Relaxed structures: Cmc21 SrBi2Ta2O9(100) on Pnma CaSnO3(010)

1 cell of SrBi2Ta2O9(100) on 1 of CaSnO3(010), with [001] along [001]; the film is strained by +2.7% and −0.1% in the plane and −0.9% along its normal. The learned potential PET-MAD placed the film on the substrate, for up to three pairs of terminations. DFT then relaxed up to 6 Å on each side of the interface, with the rest of the substrate held and the rest of the film rigid, and the same atoms of each slab alone.

The interface (8 Bi, 10 Ca, 66 O, 10 Sn, 4 Sr and 8 Ta atoms), relaxed in r2SCAN+rVV10:
106
Lattice="5.5101 0 0 0 5.6828 0 0 0 57.6" pbc="T T F"
O 3.226 2.615 6.712
O 5.038 5.455 6.714
Ca 2.883 0.353 6.902
Ca 5.385 3.196 6.902
O 1.038 1.751 8.278
O 1.718 4.591 8.279
Sn 0.018 0.011 8.67
Sn 2.738 2.852 8.669
O 3.804 1.102 9.091
O 4.463 3.944 9.091
O 0.571 0.222 10.645
O 2.184 3.063 10.645
Ca 5.439 2.531 10.658
Ca 2.826 5.372 10.658
O 3.842 1.141 12.187
O 4.423 3.982 12.187
Sn 0 0 12.613
Sn 2.755 2.841 12.613
O 1.087 1.7 13.038
O 1.668 4.542 13.038
Ca 2.678 0.306 14.584
O 3.325 2.624 14.584
Ca 0.077 3.147 14.584
O 4.94 5.465 14.584
O 1.087 1.7 16.13
O 1.668 4.542 16.13
Sn 0 0 16.555
Sn 2.755 2.841 16.555
O 3.842 1.141 16.981
O 4.423 3.982 16.981
O 0.57 0.218 18.527
Ca 5.433 2.535 18.527
O 2.185 3.059 18.527
Ca 2.832 5.377 18.527
O 3.847 1.145 20.06
O 4.42 3.993 20.062
Sn 5.508 0.005 20.494
Sn 2.768 2.842 20.491
O 1.098 1.702 20.898
O 1.663 4.535 20.907
Ca 2.658 0.307 22.43
O 3.394 2.604 22.46
Ca 0.123 3.155 22.461
O 4.91 5.475 22.471
O 1.195 1.623 23.856
O 1.627 4.469 23.89
Sn 0.036 0.055 24.406
Sn 2.788 2.906 24.392
O 4.483 3.973 24.888
O 3.827 1.14 24.964
O 0.647 5.622 26.346
O 2.098 2.642 26.354
Bi 2.871 0.69 26.914
Bi 0.246 3.594 27.013
O 4.109 1.817 28.422
O 1.583 4.375 28.499
Ta 4.227 1.709 30.317
O 0.127 0.3 30.399
O 2.884 0.266 30.411
Ta 1.492 4.555 30.366
O 0.089 3.138 30.619
O 2.855 3.101 30.723
O 4.277 1.451 32.404
Sr 1.436 1.67 32.404
Sr 4.193 4.573 32.405
O 1.525 4.793 32.405
O 2.827 3.069 34.089
O 0.073 3.173 34.093
O 2.928 0.226 34.49
O 0.17 0.332 34.485
Ta 4.201 1.714 34.479
Ta 1.448 4.528 34.477
O 4.314 2.086 36.318
O 1.567 4.16 36.318
Bi 1.152 1.916 37.315
Bi 3.899 4.322 37.309
O 2.688 0.195 38.498
O 5.444 0.367 38.5
O 2.687 3.033 38.584
O 5.444 3.208 38.583
Bi 3.904 1.484 39.77
Bi 1.148 4.757 39.77
O 1.562 1.317 40.763
O 4.32 4.927 40.764
Ta 1.446 1.687 42.603
O 2.925 3.07 42.593
O 0.167 3.17 42.593
Ta 4.201 4.556 42.604
O 2.829 0.23 42.988
O 0.075 0.329 42.992
Sr 4.193 1.732 44.677
O 1.525 1.952 44.677
O 4.277 4.292 44.676
Sr 1.436 4.512 44.676
O 0.096 0.303 46.282
O 2.852 0.254 46.282
Ta 1.454 1.675 46.725
Ta 4.209 4.569 46.727
O 0.129 3.138 46.778
O 2.887 3.102 46.785
O 1.511 1.104 48.527
O 4.268 5.141 48.528
Bi 3.991 1.222 49.798
Bi 1.234 5.035 49.812
O 2.813 0.009 50.932
O 0.057 0.577 50.931

The strained slab of Cmc21 SrBi2Ta2O9(100) alone (8 Bi, 36 O, 4 Sr and 8 Ta atoms), relaxed in r2SCAN+rVV10:
56
Lattice="5.5101 0 0 0 5.6828 0 0 0 38.4" pbc="T T F"
O 2.882 2.921 6.816
O 0.126 3.456 6.817
Bi 1.308 2.239 7.924
Bi 4.064 4.128 7.935
O 4.347 2.365 9.216
O 1.591 3.995 9.216
O 2.955 0.318 10.953
O 0.2 0.358 10.955
Ta 4.279 1.784 11.013
Ta 1.525 4.574 11.013
O 0.166 3.205 11.46
O 2.92 3.153 11.459
O 4.346 1.508 13.063
Sr 1.506 1.728 13.063
Sr 4.263 4.631 13.064
O 1.595 4.85 13.064
O 2.897 3.126 14.748
O 0.142 3.231 14.752
O 2.998 0.283 15.149
O 0.239 0.39 15.144
Ta 4.271 1.772 15.138
Ta 1.517 4.585 15.136
O 4.383 2.143 16.977
O 1.637 4.217 16.977
Bi 1.222 1.973 17.974
Bi 3.969 4.38 17.968
O 2.758 0.252 19.157
O 0.004 0.425 19.159
O 2.757 3.09 19.243
O 0.004 3.265 19.242
Bi 3.974 1.541 20.429
Bi 1.217 4.814 20.429
O 1.632 1.374 21.422
O 4.39 4.985 21.423
Ta 1.516 1.744 23.262
O 2.994 3.127 23.252
O 0.236 3.228 23.252
Ta 4.271 4.613 23.263
O 2.899 0.287 23.647
O 0.145 0.386 23.651
Sr 4.263 1.789 25.336
O 1.595 2.009 25.336
O 4.346 4.349 25.335
Sr 1.506 4.569 25.335
O 2.921 0.312 26.941
O 0.166 0.361 26.941
Ta 1.524 1.732 27.384
O 0.199 3.196 27.437
O 2.956 3.159 27.444
Ta 4.279 4.626 27.386
O 1.58 1.162 29.186
O 4.338 5.199 29.187
Bi 4.06 1.28 30.457
Bi 1.303 5.092 30.471
O 2.883 0.067 31.591
O 0.126 0.634 31.59

The interface (8 Bi, 10 Ca, 66 O, 10 Sn, 4 Sr and 8 Ta atoms), relaxed in r2SCAN+rVV10:
106
Lattice="5.5101 0 0 0 5.6828 0 0 0 57.6" pbc="T T F"
O 3.768 1.106 6.891
O 4.495 3.949 6.891
Sn 5.419 0.029 7.302
Sn 2.847 2.871 7.302
O 1.173 1.613 7.64
O 1.582 4.454 7.641
Ca 2.654 0.288 9.173
Ca 0.101 3.129 9.174
O 3.332 2.624 9.256
O 4.933 5.465 9.257
O 1.091 1.69 10.76
O 1.663 4.531 10.761
Sn 2.755 2.835 11.214
Sn 0 5.676 11.215
O 3.842 1.141 11.638
O 4.423 3.982 11.638
O 0.57 0.218 13.184
Ca 5.433 2.535 13.184
O 2.185 3.059 13.184
Ca 2.832 5.377 13.184
O 3.842 1.141 14.73
O 4.423 3.982 14.73
Sn 0 0 15.155
Sn 2.755 2.841 15.155
O 1.087 1.7 15.581
O 1.668 4.542 15.581
Ca 2.678 0.306 17.126
O 3.325 2.624 17.126
Ca 0.077 3.147 17.126
O 4.94 5.465 17.126
O 1.087 1.7 18.672
O 1.668 4.542 18.672
Sn 0 0 19.098
Sn 2.755 2.841 19.098
O 3.842 1.141 19.523
O 4.423 3.982 19.523
O 0.486 0.115 21.068
Ca 5.46 2.57 21.069
O 2.291 3.09 21.068
Ca 2.781 5.4 21.06
O 3.789 1.087 22.682
O 0.959 1.836 23.021
O 4.41 3.976 23.017
Sn 0.033 0.05 23.09
Sn 2.72 2.791 23.078
O 1.675 4.572 23.366
Ca 2.939 0.035 24.879
Ca 0.176 2.898 24.871
O 5.257 0.627 25.115
O 2.608 2.264 25.127
O 4.219 4.164 26.123
O 1.471 4.433 26.163
Bi 2.752 3.167 27.208
Bi 5.478 5.427 27.21
O 0.172 3.309 28.283
O 2.995 5.288 28.284
Ta 2.887 0.019 30.119
O 4.315 1.438 30.108
O 1.561 1.474 30.096
Ta 0.127 2.887 30.117
O 1.527 4.321 30.506
O 4.282 4.275 30.525
Sr 0.115 0.067 32.183
O 2.957 0.286 32.183
O 0.199 2.627 32.183
Sr 2.869 2.846 32.183
O 4.259 4.245 33.867
O 1.505 4.349 33.872
Ta 2.88 0.021 34.256
O 4.36 1.402 34.268
O 1.602 1.508 34.264
Ta 0.123 2.89 34.257
O 0.236 3.262 36.096
O 2.999 5.336 36.096
Bi 2.584 3.092 37.094
Bi 5.332 5.498 37.088
O 4.12 1.371 38.277
O 1.366 1.544 38.278
O 4.12 4.209 38.363
O 1.366 4.384 38.362
Bi 2.58 0.251 39.548
Bi 5.336 2.66 39.549
O 0.243 0.421 40.543
O 2.995 2.493 40.542
Ta 0.123 0.049 42.383
Ta 2.878 2.863 42.381
O 4.357 4.246 42.371
O 1.599 4.346 42.372
O 4.261 1.406 42.767
O 1.508 1.505 42.771
Sr 2.869 0.005 44.455
Sr 0.115 2.908 44.455
O 2.957 3.128 44.456
O 0.199 5.468 44.455
O 4.284 1.43 46.06
O 1.528 1.48 46.06
Ta 0.131 0.062 46.505
Ta 2.887 2.851 46.504
O 1.561 4.314 46.556
O 4.319 4.278 46.564
O 0.191 0.635 48.306
O 2.943 2.28 48.306
Bi 2.666 0.528 49.59
Bi 5.423 2.398 49.577
O 4.246 1.185 50.711
O 1.489 1.753 50.71
